Relaxed crystal structures

TlBrF (Pm), relaxed in r2SCAN:
{"group": "Pm", "cell": {"a": 5.808, "b": 3.876, "c": 6.889, "beta": 95.67}, "sites": [["Tl", "1a", 0, 0, 0], ["Tl", "1b", 0.3039, 0.5, 0.5157], ["Br", "1a", 0.5766, 0, 0.3612], ["Br", "1b", 0.473, 0.5, 0.8806], ["F", "1a", 0.1178, 0, 0.5882], ["F", "1b", 0.0723, 0.5, 0.2543]]}

TlBrF (P4/mbm), relaxed in r2SCAN:
{"group": "P4/mbm", "cell": {"a": 6.03, "c": 8.775}, "sites": [["Tl", "2a", 0, 0, 0], ["Tl", "2c", 0, 0.5, 0.5], ["Br", "4e", 0, 0, 0.3037], ["F", "4g", 0.1836, 0.6836, 0]]}
